Relaxed structures from a DFT study of Na on Si's site in SiC (P63mc); 4H polytype, quasi-cubic (k) Si site

They can include metastable forms, forms that only their symmetry keeps from distorting, and reference structures, such as a clean host or a free molecule. Many lattices were held, and may come from another functional.

A supercell with the defect (36 C, 1 Na and 35 Si atoms, charge -3), relaxed in r2SCAN:
72
Lattice="9.228 0 0 4.614 7.9917 0 0 0 10.0714" pbc="T T T"
C 4.614 2.664 1.891
C 7.696 2.659 1.886
C 10.761 2.659 1.887
C 6.15 5.335 1.887
C 9.228 5.328 1.873
C 12.306 5.335 1.886
C 7.683 7.99 1.886
C 10.774 7.99 1.887
C 0 0 2.174
Si 9.228 1.749 2.542
Si 3.069 1.772 2.51
Si 6.159 1.772 2.51
Si 4.614 4.448 2.51
Si 7.684 4.437 2.496
Si 10.772 4.436 2.496
Si 6.129 7.117 2.542
Si 9.228 7.111 2.496
Si 12.328 7.117 2.542
C 3.075 1.775 4.415
C 6.153 1.775 4.415
C 9.228 1.809 4.446
C 4.614 4.441 4.415
C 7.693 4.442 4.392
C 10.763 4.441 4.392
C 6.181 7.088 4.446
C 9.229 7.101 4.392
C 12.276 7.087 4.446
Si 0 0 5.029
Si 4.614 2.664 5.049
Si 7.696 2.676 5.044
Si 10.76 2.676 5.044
Si 6.165 5.327 5.044
Si 9.228 5.328 5.026
Si 12.291 5.327 5.044
Si 7.698 7.981 5.044
Si 10.759 7.981 5.044
C 0 0 6.919
C 4.614 2.664 6.942
C 7.687 2.68 6.907
C 10.769 2.68 6.907
C 6.165 5.317 6.907
C 9.228 5.328 6.915
C 12.292 5.317 6.907
C 7.706 7.986 6.907
C 10.751 7.986 6.907
Si 1.556 0.899 7.571
Si 4.615 0.88 7.588
Si 7.672 0.899 7.572
Si 9.228 3.545 7.551
Si 3.069 3.556 7.588
Si 6.159 3.556 7.588
Si 4.614 6.195 7.571
Si 7.684 6.219 7.551
Si 10.772 6.219 7.551
C 1.761 1.016 9.332
C 7.468 1.016 9.332
C 4.614 5.959 9.332
C 9.228 3.551 9.442
C 7.69 6.216 9.442
C 10.767 6.216 9.442
C 4.615 0.866 9.476
C 3.057 3.562 9.476
C 6.171 3.563 9.476
Si 3.055 0.027 10.044
Si 6.174 0.027 10.043
Si 1.551 2.632 10.043
Si 7.678 2.632 10.044
Si 3.11 5.333 10.044
Si 6.118 5.333 10.043
Na 0.001 0 10.058
Si 4.614 2.664 10.06
Si 9.228 5.328 10.05

A supercell with the defect (128 C, 1 Na and 127 Si atoms, charge -3), relaxed in r2SCAN:
256
Lattice="12.304 0 0 6.152 10.6556 0 0 0 20.1428" pbc="T T T"
Si 6.151 -0.001 0
Si 3.075 5.327 0
Si 9.227 5.327 -0.001
C 4.613 2.663 1.888
C 7.692 2.663 1.888
C 10.768 2.663 1.887
C 13.84 2.663 1.887
C 6.152 5.33 1.888
C 9.232 5.33 1.894
C 12.304 5.326 1.888
C 15.376 5.33 1.894
C 7.69 7.994 1.887
C 10.765 7.992 1.888
C 13.842 7.991 1.888
C 16.917 7.993 1.887
C 9.226 10.654 1.887
C 12.304 10.651 1.894
C 15.381 10.653 1.887
C 0 -0.001 2.193
Si 3.066 1.77 2.506
Si 6.153 1.775 2.506
Si 9.24 1.769 2.506
Si 12.305 1.755 2.534
Si 4.614 4.441 2.506
Si 7.692 4.441 2.506
Si 10.767 4.429 2.508
Si 13.843 4.429 2.508
Si 6.152 7.118 2.506
Si 9.219 7.11 2.508
Si 12.304 7.104 2.507
Si 15.39 7.11 2.508
Si 7.673 9.779 2.534
Si 10.757 9.774 2.508
Si 13.852 9.773 2.508
Si 16.937 9.779 2.533
C 3.076 1.776 4.418
C 6.154 1.778 4.412
C 9.233 1.775 4.418
C 4.617 4.442 4.412
C 7.692 4.441 4.411
C 10.766 4.445 4.414
C 13.846 4.445 4.415
C 6.154 7.109 4.418
C 9.232 7.102 4.414
C 12.306 7.105 4.411
C 15.38 7.102 4.415
C 10.772 9.769 4.415
C 13.84 9.769 4.415
C 12.307 1.818 4.451
C 7.728 9.749 4.451
C 16.885 9.749 4.45
Si 0.001 0.001 4.975
Si 6.153 -0.001 5.026
Si 4.612 2.663 5.026
Si 7.695 2.663 5.026
Si 10.771 2.67 5.04
Si 13.84 2.671 5.041
Si 3.076 5.329 5.026
Si 6.153 5.333 5.026
Si 9.23 5.329 5.026
Si 12.305 5.327 5.026
Si 7.698 7.993 5.04
Si 10.766 7.993 5.026
Si 13.844 7.993 5.026
Si 16.912 7.993 5.04
Si 9.233 10.651 5.041
Si 15.377 10.65 5.04
C 0 0 6.909
C 3.082 0.004 6.935
C 6.152 0.002 6.924
C 9.223 0.004 6.934
C 1.545 2.667 6.935
C 4.616 2.665 6.924
C 7.689 2.665 6.924
C 10.761 2.667 6.934
C 3.078 5.327 6.924
C 6.153 5.327 6.923
C 9.227 5.327 6.924
C 12.304 5.328 6.922
C 4.614 7.985 6.934
C 7.69 7.985 6.934
C 10.766 7.992 6.923
C 13.842 7.992 6.923
Si 1.533 0.885 7.546
Si 10.77 0.885 7.546
Si 6.152 3.551 7.549
Si 10.764 6.215 7.548
Si 13.843 6.214 7.548
Si 6.151 8.884 7.546
Si 12.303 8.88 7.548
Si 4.614 0.89 7.554
Si 7.689 0.889 7.554
Si 12.304 3.55 7.551
Si 3.078 3.551 7.554
Si 9.226 3.551 7.554
Si 4.615 6.214 7.554
Si 7.688 6.214 7.554
Si 9.226 8.88 7.551
Si 15.381 8.88 7.551
C 1.536 0.886 9.445
C 4.614 0.888 9.449
C 7.687 0.888 9.449
C 10.765 0.886 9.445
C 3.077 3.55 9.449
C 6.15 3.55 9.447
C 9.224 3.55 9.449
C 12.302 3.551 9.447
C 4.613 6.212 9.449
C 7.687 6.212 9.449
C 10.763 6.214 9.444
C 13.841 6.213 9.444
C 6.15 8.879 9.445
C 9.227 8.878 9.447
C 12.302 8.879 9.444
C 15.378 8.878 9.447
Si -0.001 -0.001 10.069
Si 3.074 0 10.07
Si 6.151 0.001 10.071
Si 9.228 0 10.07
Si 1.538 2.662 10.07
Si 4.615 2.664 10.074
Si 7.688 2.664 10.074
Si 10.765 2.662 10.07
Si 3.077 5.326 10.071
Si 6.151 5.326 10.074
Si 9.226 5.326 10.071
Si 12.303 5.327 10.068
Si 4.614 7.991 10.07
Si 7.688 7.991 10.07
Si 10.765 7.991 10.068
Si 13.841 7.991 10.068
C 0 0 11.952
C 3.076 0 11.954
C 6.152 0.001 11.954
C 9.228 0 11.954
C 1.538 2.664 11.954
C 4.615 2.665 11.958
C 7.689 2.664 11.958
C 10.766 2.664 11.954
C 3.077 5.327 11.954
C 6.152 5.326 11.958
C 9.227 5.327 11.954
C 12.304 5.329 11.951
C 4.614 7.991 11.954
C 7.69 7.991 11.954
C 10.767 7.991 11.951
C 13.841 7.991 11.951
Si 3.077 1.777 12.593
Si 6.153 1.776 12.597
Si 9.229 1.777 12.593
Si 12.305 1.774 12.593
Si 4.615 4.441 12.597
Si 7.691 4.441 12.597
Si 10.767 4.442 12.589
Si 13.843 4.442 12.589
Si 6.153 7.104 12.594
Si 9.23 7.104 12.589
Si 12.305 7.104 12.59
Si 15.379 7.104 12.589
Si 7.689 9.769 12.593
Si 10.768 9.767 12.589
Si 13.842 9.767 12.589
Si 16.921 9.769 12.593
C 3.079 1.778 14.477
C 6.154 1.778 14.485
C 9.23 1.778 14.477
C 12.306 1.776 14.474
C 4.616 4.442 14.485
C 7.692 4.442 14.485
C 10.768 4.446 14.471
C 13.844 4.446 14.47
C 6.154 7.105 14.477
C 9.234 7.104 14.471
C 12.306 7.105 14.476
C 15.378 7.104 14.471
C 7.691 9.77 14.474
C 10.772 9.767 14.47
C 13.841 9.767 14.471
C 16.922 9.77 14.474
Si 0.002 0.001 15.138
Si 4.612 2.663 15.12
Si 7.695 2.663 15.121
Si 10.771 2.669 15.108
Si 13.84 2.669 15.108
Si 6.153 5.333 15.121
Si 9.232 5.33 15.115
Si 12.305 5.329 15.111
Si 15.379 5.33 15.115
Si 7.697 7.994 15.108
Si 10.767 7.992 15.111
Si 13.843 7.992 15.111
Si 16.913 7.994 15.108
Si 9.231 10.651 15.108
Si 12.305 10.653 15.114
Si 15.38 10.651 15.108
C 0.001 0 17.005
C 6.153 0 16.991
C 4.612 2.663 17
C 7.694 2.662 17
C 10.77 2.678 16.966
C 13.84 2.678 16.965
C 3.076 5.328 16.991
C 6.152 5.332 17
C 9.229 5.328 16.991
C 12.304 5.33 16.99
C 7.704 7.988 16.966
C 10.768 7.99 16.99
C 13.839 7.99 16.99
C 16.904 7.988 16.966
C 9.239 10.646 16.965
C 15.37 10.645 16.966
Si 1.561 0.901 17.646
Si 4.606 0.879 17.64
Si 7.698 0.879 17.64
Si 10.742 0.9 17.647
Si 3.065 3.549 17.64
Si 9.239 3.548 17.641
Si 12.304 3.543 17.622
Si 6.152 3.552 17.636
Si 4.61 6.227 17.64
Si 7.693 6.227 17.641
Si 10.765 6.215 17.628
Si 13.842 6.214 17.628
Si 6.151 8.852 17.647
Si 9.221 8.884 17.622
Si 12.303 8.879 17.628
Si 15.386 8.883 17.622
C 1.78 1.027 19.406
C 10.516 1.029 19.405
C 6.15 8.59 19.405
C 4.649 0.876 19.528
C 7.652 0.875 19.528
C 3.083 3.587 19.528
C 6.151 3.551 19.523
C 9.219 3.587 19.528
C 12.303 3.55 19.511
C 4.584 6.189 19.527
C 7.716 6.189 19.528
C 10.768 6.216 19.52
C 13.836 6.215 19.52
C 9.228 8.878 19.511
C 12.301 8.874 19.52
C 15.375 8.876 19.512
Si 3.069 0.026 20.115
Si 9.232 0.025 20.115
Si 1.558 2.644 20.115
Si 10.746 2.644 20.115
Si 4.607 2.66 20.132
Si 7.697 2.659 20.132
Si 6.152 5.336 20.131
Si 12.303 5.316 20.134
Si 4.638 7.983 20.115
Si 7.664 7.983 20.115
Si 10.756 7.996 20.134
Si 13.848 7.995 20.134
Na 6.149 10.653 20.129

A supercell with the defect (36 C, 1 Na and 35 Si atoms, charge -3), relaxed in HSE06 with r2SCAN's correction to the forces for the k-mesh:
72
Lattice="9.2062 0 0 4.6031 7.9728 0 0 0 10.0483" pbc="T T T"
C 4.604 2.657 1.884
C 7.678 2.652 1.878
C 10.735 2.652 1.878
C 6.136 5.322 1.879
C 9.207 5.315 1.865
C 12.277 5.322 1.878
C 7.665 7.97 1.878
C 10.749 7.97 1.878
C 0.001 -0.001 2.174
Si 9.209 1.749 2.536
Si 3.065 1.769 2.5
Si 6.148 1.769 2.5
Si 4.606 4.439 2.5
Si 7.669 4.428 2.486
Si 10.749 4.428 2.486
Si 6.12 7.101 2.536
Si 9.209 7.095 2.486
Si 12.299 7.101 2.535
C 3.075 1.777 4.4
C 6.145 1.777 4.4
C 9.213 1.812 4.433
C 4.61 4.436 4.4
C 7.681 4.437 4.377
C 10.744 4.437 4.377
C 6.175 7.076 4.433
C 9.213 7.09 4.377
C 12.252 7.075 4.433
Si 0.004 0.003 5.006
Si 4.607 2.661 5.034
Si 7.68 2.674 5.028
Si 10.739 2.673 5.028
Si 6.154 5.317 5.028
Si 9.21 5.319 5.011
Si 12.265 5.316 5.028
Si 7.684 7.966 5.028
Si 10.736 7.966 5.028
C 0.001 0 6.894
C 4.604 2.658 6.923
C 7.67 2.674 6.887
C 10.745 2.674 6.887
C 6.152 5.304 6.887
C 9.208 5.315 6.896
C 12.264 5.303 6.887
C 7.69 7.968 6.887
C 10.726 7.967 6.887
Si 1.55 0.893 7.546
Si 7.653 0.893 7.546
Si 9.205 3.534 7.531
Si 4.602 6.179 7.546
Si 7.665 6.202 7.531
Si 10.745 6.202 7.531
Si 4.602 0.876 7.569
Si 3.061 3.544 7.569
Si 6.142 3.545 7.569
C 1.75 1.008 9.305
C 7.445 1.008 9.305
C 4.597 5.939 9.305
C 9.2 3.538 9.417
C 7.666 6.196 9.417
C 10.735 6.196 9.417
C 4.598 0.858 9.452
C 3.043 3.549 9.452
C 6.151 3.55 9.452
Si 3.046 0.024 10.017
Si 6.156 0.024 10.016
Si 1.544 2.624 10.016
Si 7.657 2.624 10.017
Si 4.6 2.655 10.034
Si 3.099 5.318 10.017
Si 6.102 5.318 10.016
Si 9.204 5.313 10.023
Na 4.6 7.969 10.038

A supercell with the defect (36 C, 1 Na and 35 Si atoms, charge -3), relaxed in PBEsol with r2SCAN's correction to the forces for the k-mesh:
72
Lattice="9.2371 0 0 4.6185 7.9995 0 0 0 10.0796" pbc="T T T"
C 4.619 2.666 1.89
C 7.704 2.66 1.884
C 10.771 2.661 1.884
C 6.157 5.34 1.884
C 9.238 5.332 1.871
C 12.318 5.34 1.884
C 7.691 7.996 1.884
C 10.785 7.996 1.884
C 4.619 7.999 2.177
Si 3.075 1.775 2.509
Si 6.168 1.775 2.509
Si 9.24 1.758 2.542
Si 7.695 4.443 2.494
Si 10.785 4.443 2.494
Si 4.622 4.454 2.509
Si 6.143 7.123 2.542
Si 9.241 7.119 2.494
Si 12.338 7.123 2.542
C 3.085 1.783 4.415
C 6.166 1.783 4.415
C 9.244 1.819 4.445
C 4.626 4.452 4.414
C 7.708 4.453 4.39
C 10.78 4.452 4.39
C 6.196 7.1 4.445
C 9.245 7.113 4.39
C 12.293 7.099 4.445
Si 0.004 0.004 5.017
Si 7.706 2.684 5.044
Si 10.775 2.684 5.044
Si 6.176 5.335 5.044
Si 9.241 5.337 5.027
Si 12.306 5.334 5.044
Si 7.711 7.992 5.044
Si 10.772 7.992 5.044
Si 4.622 2.67 5.052
C 0.001 0 6.911
C 4.62 2.666 6.946
C 7.695 2.683 6.909
C 10.781 2.683 6.909
C 6.172 5.321 6.909
C 9.239 5.333 6.918
C 12.305 5.321 6.909
C 7.715 7.994 6.909
C 10.762 7.994 6.91
Si 1.554 0.896 7.565
Si 4.618 0.879 7.595
Si 7.68 0.896 7.566
Si 9.235 3.546 7.554
Si 3.071 3.556 7.594
Si 6.163 3.557 7.594
Si 4.617 6.2 7.565
Si 7.69 6.223 7.554
Si 10.782 6.223 7.554
C 1.755 1.011 9.333
C 7.47 1.012 9.333
C 4.613 5.958 9.332
C 9.231 3.55 9.447
C 7.692 6.217 9.447
C 10.771 6.216 9.447
C 4.613 0.86 9.485
C 3.052 3.561 9.484
C 6.171 3.561 9.484
Si 6.176 0.022 10.05
Si 1.546 2.634 10.05
Si 3.107 5.336 10.05
Si 6.124 5.336 10.05
Si 3.055 0.021 10.05
Si 7.684 2.634 10.05
Si 4.615 2.664 10.066
Si 9.234 5.331 10.055
Na 4.615 7.995 10.066
